Relaxed crystal structures

EuGaO2Cl (C2/m), relaxed in r2SCAN:
{"group": "C2/m", "cell": {"a": 9.972, "b": 3.864, "c": 9.258, "beta": 102.58}, "sites": [["Eu", "4i", 0.1042, 0, 0.2939], ["Ga", "4i", 0.3609, 0, -0.0021], ["O", "4i", 0.1878, 0, 0.051], ["O", "4i", 0.4781, 0, 0.8527], ["Cl", "4i", 0.1643, 0, 0.6256]]}

EuSO4 (F-43m), relaxed in r2SCAN:
{"group": "F-43m", "cell": {"a": 7.111}, "sites": [["Eu", "4a", 0, 0, 0], ["S", "4b", 0.5, 0.5, 0.5], ["O", "16e", 0.6198, 0.6198, 0.6198]]}

EuAlF5 (C2/c), relaxed in r2SCAN:
{"group": "C2/c", "cell": {"a": 9.058, "b": 6.64, "c": 7.483, "beta": 114.33}, "sites": [["Eu", "4e", 0, 0.5495, 0.25], ["Al", "4a", 0, 0, 0], ["F", "4e", 0, 0.9451, 0.25], ["F", "8f", 0.0139, 0.7311, 0.9707], ["F", "8f", 0.7879, 0.9811, 0.8919]]}

EuSiF6 (R-3), relaxed in r2SCAN:
{"group": "R-3", "cell": {"a": 5.145, "c": 14.257}, "sites": [["Eu", "3a", 0, 0, 0], ["Si", "3b", 0, 0, 0.5], ["F", "18f", 0.0489, 0.4181, 0.0979]]}

EuSiF6 (P42/mcm), relaxed in r2SCAN:
{"group": "P4_2/mcm", "cell": {"a": 4.728, "c": 9.019}, "sites": [["Eu", "2d", 0.5, 0.5, 0.25], ["Si", "2a", 0, 0, 0], ["F", "8o", 0.1787, 0.1787, 0.1316], ["F", "4j", 0.2561, 0.2561, 0.5]]}
